Relaxed structures from a DFT study of O on C's site at the Si core of the basal 90° Shockley partial in SiC (P63mc)

They can include metastable forms and reference structures, such as a clean host or a free molecule. Learned potentials proposed many of the starting structures, and made any amorphous part.

The defect in the dipole's cell (C447OSi448, charge -2), relaxed in r2SCAN:
896
Lattice="19.5527 -20.1928 -1.5565 17.7566 20.1928 1.5522 0 0 12.3107" pbc="T T T"
C 8.887 -5.503 -0.066
C 17.577 -17.962 -0.028
Si 19.37 -17.339 -0.014
C 19.457 -15.447 -0.017
Si 15.951 -14.784 -0.021
Si 21.244 -14.829 -0.015
C 15.978 -12.894 -0.017
C 21.288 -12.923 -0.012
Si 14.212 -12.27 -0.018
Si 19.516 -12.291 -0.013
Si 24.855 -12.315 -0.016
C 14.206 -10.396 -0.016
C 19.52 -10.396 -0.011
C 24.864 -10.402 -0.01
Si 12.43 -9.788 -0.019
Si 17.743 -9.765 -0.012
Si 23.082 -9.759 -0.008
Si 28.43 -9.763 -0.009
C 12.41 -7.913 -0.022
C 17.717 -7.872 -0.01
C 23.072 -7.847 -0.003
C 28.437 -7.833 0.002
Si 8.881 -7.352 -0.039
Si 14.17 -7.281 -0.014
Si 19.487 -7.242 -0.006
Si 24.854 -7.203 0.001
Si 30.227 -7.2 -0.008
C 14.128 -5.404 -0.009
C 19.432 -5.352 -0.002
C 24.825 -5.289 0.013
C 30.248 -5.28 -0.01
Si 10.642 -4.886 -0.021
Si 5.404 -4.811 -0.024
Si 15.873 -4.747 -0.004
Si 21.198 -4.71 0.002
Si 32.071 -4.681 -0.009
C 10.651 -3.055 -0.009
C 5.486 -2.926 -0.021
C 15.773 -2.856 0.006
C 21.085 -2.815 0.004
C 32.145 -2.778 -0.017
Si 13.988 -2.252 0.006
Si 3.784 -2.235 0.007
Si 19.268 -2.2 0.004
Si 24.652 -2.114 0.041
Si 30.358 -2.081 -0.035
C 13.785 -0.365 0.03
C 19.065 -0.314 0.008
C 36.007 -0.304 -0.014
C 24.319 -0.248 -0.013
Si 26.611 -4.619 0.055
C 26.559 -2.663 0.141
C 4.049 -0.346 0.067
Si 5.928 0.247 0.122
Si 11.99 0.231 0.072
Si 27.492 0.59 0.288
Si 9.401 0.208 1.201
Si 29.842 0.53 1.321
C 8.069 -3.028 1.361
Si 25.243 0.508 1.427
C 8.966 2.096 1.413
C 20.229 -17.981 1.524
C 22.121 -15.468 1.527
C 16.807 -15.428 1.516
Si 23.921 -14.853 1.523
Si 18.586 -14.814 1.52
C 13.327 -12.881 1.52
C 18.628 -12.913 1.525
C 23.957 -12.941 1.524
Si 16.862 -12.28 1.523
Si 22.181 -12.301 1.526
C 11.55 -10.408 1.521
C 16.861 -10.395 1.525
C 22.189 -10.399 1.528
C 27.538 -10.412 1.528
Si 9.774 -9.807 1.518
Si 15.086 -9.775 1.524
Si 20.407 -9.765 1.529
Si 25.757 -9.762 1.531
C 9.763 -7.942 1.507
C 15.061 -7.891 1.524
C 20.386 -7.865 1.532
C 25.754 -7.841 1.539
Si 11.528 -7.324 1.522
Si 16.822 -7.256 1.529
Si 22.161 -7.233 1.536
Si 27.541 -7.196 1.546
C 6.253 -5.457 1.512
C 11.507 -5.462 1.528
C 16.769 -5.371 1.534
C 22.111 -5.338 1.542
Si 8.026 -4.876 1.454
Si 13.24 -4.785 1.53
Si 18.524 -4.728 1.538
Si 29.36 -4.644 1.538
C 2.882 -2.872 1.538
C 13.166 -2.895 1.544
C 18.412 -2.834 1.543
C 29.391 -2.725 1.529
Si 6.368 -2.356 1.524
Si 11.394 -2.308 1.527
Si 16.611 -2.216 1.546
Si 21.941 -2.182 1.547
Si 33.1 -2.163 1.521
C 1.338 -0.317 1.544
C 21.717 -0.298 1.539
C 33.354 -0.277 1.486
Si 19.911 0.325 1.546
Si 35.152 0.341 1.513
C 3.353 2.192 1.547
C 19.735 2.218 1.544
C 24.951 2.353 1.541
C 30.101 2.374 1.493
Si 5.177 2.794 1.539
Si 10.75 2.759 1.518
Si 16.156 2.821 1.547
Si 21.483 2.86 1.541
Si 31.872 2.924 1.504
C 5.25 4.696 1.536
C 10.69 4.661 1.532
C 16.07 4.712 1.544
C 21.404 4.746 1.543
C 31.935 4.805 1.525
Si 7.055 5.306 1.512
Si 12.469 5.315 1.54
Si 17.841 5.354 1.543
Si 23.157 5.397 1.545
Si 28.433 5.463 1.532
C 7.081 7.228 1.53
C 12.446 7.227 1.543
C 17.799 7.25 1.543
C 23.122 7.278 1.542
C 28.429 7.328 1.535
Si 10.655 7.853 1.541
Si 16.013 7.87 1.544
Si 21.345 7.884 1.542
Si 26.655 7.914 1.541
C 10.656 9.772 1.546
C 16.005 9.765 1.544
C 21.329 9.763 1.54
C 26.644 9.777 1.533
Si 14.226 10.405 1.546
Si 19.558 10.395 1.542
Si 24.868 10.382 1.535
C 14.247 12.311 1.55
C 19.57 12.286 1.542
C 24.864 12.25 1.531
Si 16.036 12.932 1.547
Si 21.345 12.899 1.539
C 16.089 14.824 1.549
C 21.385 14.78 1.54
Si 17.885 15.451 1.547
Si 16.248 17.998 1.548
C 27.537 -5.277 1.571
Si 23.884 -4.688 1.55
C 23.771 -2.792 1.556
C 11.154 -0.42 1.593
C 16.396 -0.331 1.563
Si 3.147 0.305 1.566
Si 14.573 0.285 1.586
C 14.384 2.178 1.552
Si 26.689 2.971 1.574
C 26.679 4.836 1.565
C 17.997 17.345 1.551
Si 27.557 -2.205 1.755
C 6.743 -0.523 1.757
O 27.83 -0.723 2.49
C 8.275 -0.527 2.471
Si 8.805 -2.355 2.904
C 30.689 -0.203 2.904
C 17.566 -17.963 3.049
Si 8.881 -7.339 3.041
C 8.876 -5.479 3.017
Si 10.615 -4.829 3.048
Si 30.355 -2.078 3.049
C 24.457 -0.256 3.014
Si 32.491 0.379 2.993
C 32.696 2.267 3.045
Si 7.94 2.721 2.973
C 7.956 4.642 3.027
Si 19.359 -17.344 3.055
C 19.453 -15.449 3.061
Si 15.952 -14.785 3.056
Si 21.242 -14.826 3.065
C 15.98 -12.896 3.062
C 21.286 -12.922 3.065
Si 14.211 -12.279 3.061
Si 19.515 -12.291 3.065
Si 24.856 -12.318 3.062
C 14.207 -10.403 3.062
C 19.52 -10.397 3.067
C 24.864 -10.405 3.069
Si 12.433 -9.794 3.059
Si 17.742 -9.767 3.065
Si 23.078 -9.768 3.07
Si 28.43 -9.764 3.07
C 12.417 -7.925 3.056
C 17.716 -7.873 3.068
C 23.062 -7.862 3.075
C 28.437 -7.838 3.084
Si 14.172 -7.282 3.061
Si 19.485 -7.244 3.071
Si 24.841 -7.225 3.08
Si 30.225 -7.202 3.079
C 14.131 -5.405 3.064
C 19.43 -5.354 3.077
C 24.8 -5.331 3.089
C 30.246 -5.281 3.085
Si 5.405 -4.818 3.062
Si 15.872 -4.746 3.073
Si 21.195 -4.712 3.081
Si 26.581 -4.691 3.125
Si 32.067 -4.681 3.074
C 5.492 -2.942 3.07
C 10.573 -2.936 3.056
C 15.771 -2.853 3.082
C 21.079 -2.82 3.085
C 32.141 -2.78 3.068
Si 3.78 -2.246 3.077
Si 13.98 -2.246 3.088
Si 19.265 -2.201 3.083
Si 24.666 -2.151 3.081
C 3.97 -0.352 3.106
C 13.701 -0.365 3.142
C 19.055 -0.316 3.077
C 35.992 -0.3 3.063
Si 5.76 0.243 3.142
Si 0.498 0.326 3.088
Si 17.253 0.311 3.089
Si 22.588 0.35 3.053
C 6.066 2.132 3.066
C 11.663 2.12 3.087
C 17.075 2.205 3.084
C 22.372 2.239 3.079
C 27.542 2.274 3.113
Si 2.482 2.825 3.085
Si 13.453 2.782 3.091
Si 18.832 2.841 3.08
Si 24.096 2.909 3.09
Si 34.481 2.874 3.061
Si 29.281 2.978 3.054
C 13.379 4.681 3.082
C 18.746 4.729 3.08
C 24.041 4.786 3.09
C 29.299 4.839 3.066
Si 9.758 5.275 3.066
Si 15.159 5.335 3.084
Si 20.506 5.37 3.079
Si 25.794 5.431 3.092
Si 31.075 5.435 3.067
C 9.761 7.206 3.079
C 15.123 7.239 3.083
C 20.465 7.26 3.08
C 25.773 7.303 3.083
Si 7.978 7.859 3.074
Si 13.333 7.861 3.084
Si 18.685 7.877 3.081
Si 23.999 7.898 3.08
Si 29.313 7.92 3.074
C 13.33 9.768 3.085
C 18.671 9.764 3.081
C 23.984 9.767 3.075
Si 11.55 10.421 3.085
Si 16.897 10.4 3.083
Si 22.212 10.388 3.078
C 11.563 12.345 3.09
C 16.916 12.298 3.084
C 22.215 12.268 3.077
Si 18.696 12.919 3.082
Si 23.988 12.868 3.07
Si 13.36 12.957 3.087
C 18.748 14.807 3.084
C 13.4 14.858 3.089
Si 20.533 15.429 3.082
Si 15.212 15.472 3.086
C 15.313 17.368 3.084
Si 18.903 17.983 3.09
C 26.494 -2.815 3.172
Si 11.821 0.221 3.188
Si 27.863 0.476 3.635
Si 8.335 0.215 4.295
C 8.054 -3.006 4.494
Si 29.969 0.538 4.474
C 8.796 2.081 4.502
C 20.225 -17.978 4.596
Si 22.036 -17.358 4.607
C 22.12 -15.465 4.6
C 16.807 -15.433 4.596
Si 23.918 -14.857 4.596
Si 18.588 -14.81 4.602
C 13.325 -12.889 4.6
C 18.627 -12.912 4.604
C 23.957 -12.943 4.601
Si 16.861 -12.282 4.602
Si 22.18 -12.302 4.605
C 11.55 -10.41 4.596
C 16.86 -10.395 4.604
C 22.188 -10.401 4.609
C 27.538 -10.414 4.606
Si 9.774 -9.809 4.591
Si 15.085 -9.773 4.6
Si 20.407 -9.766 4.607
Si 25.757 -9.763 4.61
C 9.764 -7.944 4.579
C 15.06 -7.889 4.602
C 20.386 -7.864 4.611
C 25.754 -7.843 4.618
Si 11.527 -7.321 4.585
Si 16.822 -7.256 4.606
Si 22.162 -7.231 4.615
Si 27.54 -7.198 4.63
C 6.254 -5.463 4.594
C 11.505 -5.457 4.58
C 16.769 -5.37 4.612
C 22.113 -5.333 4.621
Si 8.017 -4.866 4.553
Si 13.246 -4.796 4.604
Si 18.524 -4.726 4.616
Si 23.89 -4.684 4.627
Si 29.325 -4.609 4.618
C 2.884 -2.867 4.617
C 13.182 -2.917 4.615
C 18.412 -2.833 4.622
C 23.79 -2.779 4.632
C 29.312 -2.636 4.612
Si 11.414 -2.363 4.626
Si 6.372 -2.296 4.606
Si 16.613 -2.216 4.622
Si 21.945 -2.178 4.621
Si 33.101 -2.164 4.594
C 1.355 -0.319 4.633
C 16.41 -0.33 4.627
C 21.707 -0.296 4.587
C 33.312 -0.271 4.561
Si 14.598 0.288 4.642
Si 19.903 0.325 4.606
Si 35.134 0.344 4.594
Si 25.11 0.37 4.637
C 3.364 2.188 4.629
C 14.4 2.181 4.625
C 19.727 2.218 4.617
C 24.959 2.27 4.633
C 30.139 2.388 4.594
Si 10.68 2.684 4.598
Si 5.198 2.783 4.63
Si 16.164 2.824 4.623
Si 21.473 2.859 4.615
Si 31.891 2.94 4.597
C 10.656 4.619 4.612
C 5.257 4.686 4.615
C 16.075 4.714 4.62
C 21.399 4.746 4.617
C 26.674 4.807 4.627
C 31.941 4.811 4.605
Si 7.062 5.29 4.588
Si 12.452 5.295 4.619
Si 17.844 5.355 4.619
Si 23.148 5.407 4.616
Si 28.433 5.44 4.615
C 7.084 7.219 4.609
C 12.438 7.215 4.62
C 17.801 7.251 4.62
C 23.117 7.284 4.616
C 28.428 7.312 4.613
Si 10.653 7.853 4.618
Si 16.015 7.87 4.621
Si 21.342 7.886 4.618
Si 26.655 7.91 4.616
C 10.657 9.771 4.623
C 16.006 9.766 4.621
C 21.327 9.764 4.617
C 26.644 9.773 4.609
Si 14.227 10.407 4.623
Si 19.557 10.395 4.619
Si 24.869 10.382 4.612
C 14.247 12.314 4.624
C 19.569 12.285 4.62
C 24.866 12.254 4.608
Si 16.035 12.934 4.623
Si 21.344 12.897 4.617
C 16.087 14.827 4.624
C 21.385 14.777 4.618
Si 17.884 15.454 4.623
C 17.993 17.35 4.627
Si 16.24 18.001 4.622
C 27.527 -5.277 4.656
Si 27.348 -2.099 4.718
C 6.589 -0.402 4.685
Si 3.172 0.3 4.659
Si 26.677 2.937 4.651
C 11.026 -0.534 4.837
C 26.844 -0.267 4.928
C 9.482 -0.554 5.512
Si 8.972 -2.384 5.969
C 17.579 -17.964 6.125
Si 19.371 -17.34 6.139
C 19.458 -15.448 6.138
Si 15.945 -14.794 6.136
Si 21.244 -14.83 6.14
C 15.974 -12.901 6.139
C 21.288 -12.924 6.144
Si 14.21 -12.274 6.136
Si 19.516 -12.291 6.143
Si 24.855 -12.316 6.14
C 14.205 -10.398 6.137
C 19.52 -10.397 6.145
C 24.864 -10.403 6.148
Si 12.431 -9.788 6.134
Si 17.743 -9.766 6.143
Si 23.081 -9.761 6.147
Si 28.431 -9.768 6.148
C 12.41 -7.913 6.132
C 17.717 -7.872 6.145
Si 8.881 -7.352 6.116
Si 14.17 -7.281 6.14
Si 30.228 -7.207 6.146
C 8.887 -5.503 6.089
C 14.128 -5.403 6.147
C 30.253 -5.293 6.141
Si 10.642 -4.885 6.135
Si 5.404 -4.811 6.131
Si 32.072 -4.687 6.144
C 10.651 -3.055 6.146
C 5.486 -2.926 6.134
C 32.153 -2.785 6.134
Si 30.364 -2.11 6.123
C 24.223 -0.268 6.139
C 35.996 -0.304 6.127
C 30.654 -0.222 6.062
Si 22.487 0.347 6.147
Si 32.498 0.375 6.109
C 11.689 2.123 6.143
C 32.696 2.258 6.134
Si 7.948 2.719 6.089
Si 34.478 2.865 6.141
C 7.959 4.643 6.127
C 24.032 4.799 6.15
Si 9.759 5.282 6.147
Si 31.066 5.42 6.147
Si 29.314 7.918 6.149
Si 23.989 12.865 6.149
C 23.07 -7.851 6.153
C 28.439 -7.843 6.161
Si 19.486 -7.242 6.15
Si 24.851 -7.208 6.157
C 19.431 -5.352 6.155
C 24.819 -5.298 6.17
Si 15.873 -4.746 6.152
Si 21.196 -4.709 6.159
Si 26.609 -4.637 6.214
C 15.774 -2.855 6.161
C 21.081 -2.813 6.162
Si 13.989 -2.252 6.161
Si 3.783 -2.235 6.161
Si 19.266 -2.198 6.16
Si 24.636 -2.125 6.199
C 13.787 -0.365 6.185
C 4.049 -0.346 6.221
C 19.062 -0.312 6.16
Si 11.99 0.231 6.228
Si 0.487 0.326 6.152
Si 17.247 0.311 6.17
C 6.099 2.139 6.181
C 17.072 2.203 6.164
C 22.346 2.243 6.154
C 27.514 2.339 6.217
Si 13.466 2.795 6.155
Si 18.831 2.838 6.16
Si 24.068 2.93 6.152
Si 29.271 2.944 6.156
C 13.385 4.688 6.157
C 18.745 4.727 6.159
C 29.294 4.818 6.153
Si 15.162 5.337 6.158
Si 20.506 5.368 6.157
Si 25.791 5.431 6.162
C 9.762 7.209 6.156
C 15.126 7.24 6.159
C 20.465 7.259 6.157
C 25.773 7.302 6.154
Si 7.979 7.859 6.151
Si 13.334 7.859 6.158
Si 18.685 7.876 6.159
Si 23.997 7.897 6.154
C 13.332 9.766 6.16
C 18.671 9.764 6.159
C 23.984 9.766 6.151
Si 11.552 10.415 6.162
Si 16.896 10.4 6.16
Si 22.211 10.388 6.155
C 11.568 12.334 6.166
C 16.915 12.298 6.161
C 22.215 12.268 6.155
Si 18.696 12.92 6.159
Si 13.362 12.954 6.164
C 18.748 14.808 6.16
C 13.405 14.854 6.164
Si 20.533 15.431 6.159
Si 15.212 15.473 6.162
C 15.314 17.371 6.16
Si 18.905 17.982 6.169
C 26.551 -2.715 6.293
Si 5.928 0.247 6.277
Si 27.149 0.529 6.59
Si 9.401 0.208 7.356
C 8.068 -3.027 7.516
Si 8.026 -4.876 7.609
C 33.366 -0.282 7.635
Si 25.068 0.536 7.596
C 8.967 2.096 7.568
C 20.233 -17.981 7.678
C 22.122 -15.468 7.682
C 16.811 -15.428 7.672
Si 23.922 -14.853 7.678
Si 18.589 -14.813 7.675
C 13.329 -12.875 7.675
C 18.628 -12.912 7.681
C 23.957 -12.941 7.68
Si 16.862 -12.281 7.677
Si 22.182 -12.299 7.683
C 11.55 -10.403 7.673
C 16.861 -10.395 7.679
C 22.19 -10.396 7.686
C 27.538 -10.413 7.686
Si 9.772 -9.806 7.672
Si 15.086 -9.774 7.677
Si 20.408 -9.763 7.684
Si 25.758 -9.76 7.687
C 9.762 -7.941 7.662
C 15.061 -7.89 7.678
C 20.388 -7.863 7.688
C 25.758 -7.837 7.695
Si 11.528 -7.323 7.677
Si 16.823 -7.255 7.684
Si 22.163 -7.229 7.691
Si 27.545 -7.194 7.704
C 6.253 -5.457 7.667
C 11.507 -5.462 7.683
C 16.77 -5.369 7.69
C 22.114 -5.333 7.698
C 27.552 -5.277 7.725
Si 13.24 -4.785 7.685
Si 18.524 -4.726 7.694
Si 23.888 -4.68 7.708
Si 29.379 -4.659 7.696
C 2.881 -2.871 7.692
C 13.167 -2.894 7.699
C 18.413 -2.832 7.7
C 23.77 -2.786 7.72
C 29.45 -2.764 7.693
Si 6.368 -2.356 7.679
Si 11.394 -2.308 7.682
Si 16.612 -2.215 7.703
Si 21.937 -2.176 7.707
Si 33.111 -2.17 7.675
C 11.154 -0.42 7.748
C 1.336 -0.317 7.694
C 16.398 -0.33 7.72
C 21.691 -0.293 7.705
Si 3.146 0.305 7.718
Si 14.574 0.286 7.742
Si 19.897 0.327 7.706
Si 35.16 0.339 7.662
Si 29.935 0.397 7.659
C 3.352 2.192 7.7
C 14.384 2.178 7.708
C 19.727 2.22 7.701
C 30.087 2.29 7.689
C 24.905 2.392 7.706
Si 5.176 2.794 7.693
Si 10.75 2.759 7.673
Si 16.157 2.821 7.703
Si 21.473 2.863 7.698
Si 31.861 2.895 7.677
Si 26.661 2.995 7.743
C 5.25 4.696 7.691
C 10.69 4.66 7.687
C 16.071 4.712 7.699
C 21.4 4.748 7.698
C 31.925 4.784 7.686
C 26.667 4.85 7.713
Si 7.056 5.306 7.667
Si 12.47 5.315 7.696
Si 17.842 5.353 7.699
Si 23.151 5.402 7.699
Si 28.429 5.459 7.686
C 7.081 7.228 7.686
C 12.447 7.226 7.699
C 17.8 7.25 7.698
C 23.12 7.282 7.695
C 28.428 7.326 7.687
Si 10.656 7.852 7.696
Si 16.014 7.87 7.699
Si 21.344 7.885 7.696
Si 26.653 7.915 7.691
C 10.658 9.77 7.701
C 16.005 9.765 7.699
C 21.328 9.764 7.694
C 26.643 9.777 7.685
Si 14.226 10.404 7.7
Si 19.557 10.396 7.697
Si 24.867 10.382 7.69
C 24.864 12.25 7.686
C 14.246 12.311 7.702
C 19.569 12.286 7.697
Si 16.035 12.933 7.7
Si 21.344 12.899 7.694
C 16.088 14.825 7.7
C 21.385 14.78 7.695
Si 17.884 15.451 7.7
C 17.994 17.346 7.703
Si 16.243 17.998 7.698
Si 27.656 -2.1 7.788
C 6.743 -0.523 7.912
C 28.174 -0.251 7.898
C 8.275 -0.527 8.626
Si 8.805 -2.355 9.059
C 30.831 -0.246 9.141
Si 7.94 2.721 9.128
C 17.58 -17.963 9.206
Si 19.367 -17.342 9.211
C 19.457 -15.447 9.216
Si 15.958 -14.779 9.21
Si 21.245 -14.824 9.22
C 15.983 -12.891 9.217
C 21.287 -12.92 9.22
Si 14.216 -12.27 9.214
Si 19.516 -12.289 9.22
Si 24.856 -12.316 9.218
C 14.208 -10.397 9.216
C 19.52 -10.395 9.222
C 24.866 -10.402 9.225
Si 12.433 -9.791 9.213
Si 17.742 -9.765 9.22
Si 23.083 -9.76 9.226
Si 28.43 -9.762 9.227
C 12.416 -7.923 9.211
C 17.717 -7.872 9.223
C 23.073 -7.847 9.23
C 28.439 -7.833 9.242
Si 8.88 -7.339 9.197
Si 14.172 -7.281 9.216
Si 19.487 -7.242 9.227
Si 24.855 -7.202 9.234
Si 30.23 -7.205 9.238
C 8.876 -5.479 9.172
C 14.131 -5.404 9.22
C 19.432 -5.352 9.233
C 24.828 -5.292 9.242
C 30.257 -5.29 9.248
Si 5.405 -4.818 9.217
Si 10.615 -4.829 9.203
Si 15.872 -4.745 9.229
Si 21.197 -4.708 9.238
Si 32.081 -4.695 9.231
C 5.491 -2.941 9.225
C 10.573 -2.936 9.211
C 15.771 -2.852 9.238
C 21.081 -2.816 9.245
C 32.178 -2.801 9.23
Si 3.779 -2.246 9.232
Si 13.98 -2.246 9.243
Si 19.266 -2.199 9.242
Si 24.684 -2.119 9.226
Si 30.411 -2.104 9.221
C 19.056 -0.314 9.243
C 36.003 -0.301 9.214
C 24.409 -0.237 9.189
Si 0.503 0.325 9.24
Si 17.254 0.312 9.249
Si 22.564 0.357 9.224
Si 32.572 0.366 9.185
C 6.066 2.132 9.22
C 11.663 2.12 9.243
C 17.075 2.205 9.241
C 22.358 2.246 9.24
C 32.717 2.26 9.21
Si 2.484 2.826 9.24
Si 13.453 2.782 9.247
Si 18.831 2.842 9.239
Si 34.494 2.875 9.218
Si 29.282 3.004 9.22
C 7.956 4.642 9.183
C 13.379 4.681 9.238
C 18.746 4.729 9.237
C 24.032 4.805 9.249
C 29.305 4.861 9.219
Si 9.758 5.276 9.222
Si 15.159 5.335 9.239
Si 20.507 5.371 9.237
Si 31.078 5.443 9.223
Si 25.783 5.453 9.244
C 9.761 7.207 9.234
C 15.124 7.238 9.238
C 20.466 7.261 9.236
C 25.769 7.319 9.233
Si 7.978 7.859 9.23
Si 13.334 7.86 9.239
Si 18.685 7.877 9.236
Si 23.995 7.904 9.234
Si 29.315 7.926 9.225
C 13.331 9.768 9.241
C 18.671 9.764 9.236
C 23.981 9.771 9.23
Si 11.551 10.419 9.241
Si 16.897 10.4 9.238
Si 22.21 10.39 9.233
C 11.565 12.342 9.246
C 16.915 12.298 9.238
C 22.214 12.27 9.232
Si 18.695 12.919 9.237
Si 23.988 12.869 9.225
Si 13.361 12.953 9.242
C 18.747 14.807 9.238
C 13.405 14.851 9.241
Si 20.533 15.429 9.236
Si 15.215 15.469 9.24
C 15.321 17.364 9.238
Si 18.902 17.983 9.243
Si 26.617 -4.62 9.252
C 26.57 -2.688 9.272
C 3.968 -0.352 9.26
C 13.702 -0.365 9.298
Si 5.759 0.243 9.296
Si 11.821 0.221 9.343
C 27.531 2.386 9.279
Si 24.074 2.934 9.255
Si 27.901 0.575 9.576
Si 8.334 0.215 10.45
C 8.054 -3.006 10.649
Si 29.992 0.555 10.598
Si 9.773 -9.807 10.748
C 9.764 -7.943 10.735
Si 11.527 -7.321 10.741
C 6.254 -5.462 10.749
C 11.505 -5.456 10.736
Si 8.017 -4.866 10.709
C 33.376 -0.279 10.736
C 8.795 2.081 10.658
C 30.153 2.412 10.745
Si 7.062 5.29 10.744
C 20.229 -17.977 10.754
Si 22.038 -17.358 10.764
C 22.121 -15.464 10.756
C 16.812 -15.429 10.751
Si 23.919 -14.856 10.752
Si 18.591 -14.808 10.756
C 13.331 -12.872 10.753
C 18.629 -12.91 10.758
C 23.957 -12.941 10.756
Si 16.864 -12.277 10.757
Si 22.181 -12.299 10.759
C 11.55 -10.405 10.753
C 16.861 -10.392 10.759
C 22.19 -10.396 10.763
C 27.537 -10.411 10.761
Si 15.086 -9.771 10.756
Si 20.409 -9.763 10.762
Si 25.758 -9.756 10.764
C 15.06 -7.887 10.757
C 20.39 -7.861 10.765
C 25.758 -7.832 10.773
Si 16.822 -7.255 10.762
Si 22.167 -7.225 10.769
Si 27.54 -7.178 10.781
C 16.769 -5.37 10.767
C 22.122 -5.327 10.775
C 27.529 -5.24 10.802
Si 13.246 -4.796 10.759
Si 18.524 -4.726 10.772
Si 23.9 -4.67 10.779
Si 29.334 -4.598 10.772
C 2.885 -2.867 10.773
C 13.181 -2.917 10.77
C 18.411 -2.834 10.778
C 23.813 -2.766 10.783
C 29.333 -2.623 10.762
Si 11.414 -2.363 10.782
Si 6.371 -2.296 10.761
Si 16.612 -2.216 10.778
Si 21.956 -2.175 10.777
Si 33.121 -2.166 10.758
C 6.588 -0.402 10.84
C 1.356 -0.318 10.789
C 16.409 -0.33 10.785
C 21.722 -0.293 10.765
Si 3.173 0.3 10.815
Si 14.598 0.288 10.799
Si 19.91 0.326 10.774
Si 35.166 0.342 10.758
Si 25.163 0.397 10.771
C 3.365 2.188 10.785
C 14.4 2.181 10.781
C 19.729 2.218 10.778
C 24.969 2.292 10.778
Si 10.679 2.685 10.753
Si 5.199 2.783 10.785
Si 16.164 2.824 10.78
Si 21.474 2.862 10.779
Si 31.904 2.949 10.752
Si 26.672 3.002 10.795
C 10.656 4.619 10.768
C 5.257 4.687 10.771
C 16.076 4.714 10.776
C 21.4 4.748 10.777
C 31.948 4.821 10.759
C 26.665 4.859 10.778
Si 12.452 5.296 10.774
Si 17.844 5.355 10.776
Si 23.149 5.412 10.781
Si 28.429 5.471 10.762
C 7.083 7.22 10.765
C 12.438 7.216 10.776
C 17.801 7.251 10.776
C 23.118 7.289 10.776
C 28.428 7.334 10.764
Si 10.653 7.854 10.774
Si 16.015 7.87 10.776
Si 21.342 7.888 10.775
Si 26.652 7.918 10.772
C 10.657 9.773 10.779
C 16.006 9.765 10.777
C 21.327 9.766 10.773
C 26.642 9.779 10.765
Si 14.227 10.406 10.778
Si 19.556 10.396 10.775
Si 24.867 10.386 10.768
C 14.247 12.313 10.781
C 19.568 12.286 10.775
C 24.864 12.256 10.763
Si 16.036 12.933 10.779
Si 21.343 12.898 10.772
C 16.089 14.825 10.779
C 21.384 14.778 10.773
Si 17.885 15.453 10.779
C 17.997 17.349 10.783
Si 16.246 17.999 10.778
Si 27.393 -2.046 10.861
C 26.931 -0.212 10.925
C 11.025 -0.534 10.992
C 9.481 -0.554 11.667
Si 8.971 -2.384 12.124
C 30.707 -0.206 12.174
Si 7.948 2.719 12.245
Si 0.493 0.326 12.314
Si 17.248 0.31 12.327
Si 22.545 0.352 12.311
Si 32.522 0.379 12.256
C 6.099 2.139 12.337
C 11.688 2.123 12.298
C 17.073 2.203 12.321
C 22.365 2.244 12.313
C 32.711 2.265 12.285
C 27.53 2.44 12.324
Si 13.465 2.795 12.311
Si 18.832 2.838 12.318
Si 24.091 2.921 12.31
Si 34.487 2.869 12.294
Si 29.284 3.023 12.279
C 7.959 4.644 12.283
C 13.384 4.689 12.313
C 18.745 4.727 12.316
C 24.04 4.795 12.311
C 29.304 4.874 12.295
Si 9.759 5.282 12.302
Si 15.162 5.337 12.313
Si 20.506 5.369 12.315
Si 25.795 5.439 12.326
Si 31.078 5.445 12.297
C 9.761 7.21 12.311
C 15.125 7.24 12.315
C 20.465 7.26 12.314
C 25.774 7.309 12.316
Si 7.979 7.86 12.306
Si 13.334 7.86 12.314
Si 18.685 7.877 12.315
Si 23.998 7.9 12.314
Si 29.315 7.925 12.305
C 13.332 9.766 12.316
C 18.671 9.764 12.314
C 23.984 9.769 12.308
Si 11.552 10.416 12.319
Si 16.897 10.4 12.316
Si 22.211 10.389 12.311
C 11.569 12.334 12.326
C 16.915 12.298 12.317
C 22.215 12.269 12.31
Si 18.696 12.919 12.315
Si 23.988 12.866 12.305
Si 13.364 12.952 12.323
C 18.748 14.808 12.317
C 13.409 14.85 12.326
Si 20.534 15.431 12.315
Si 15.218 15.469 12.321
C 15.327 17.364 12.321
Si 18.906 17.982 12.326
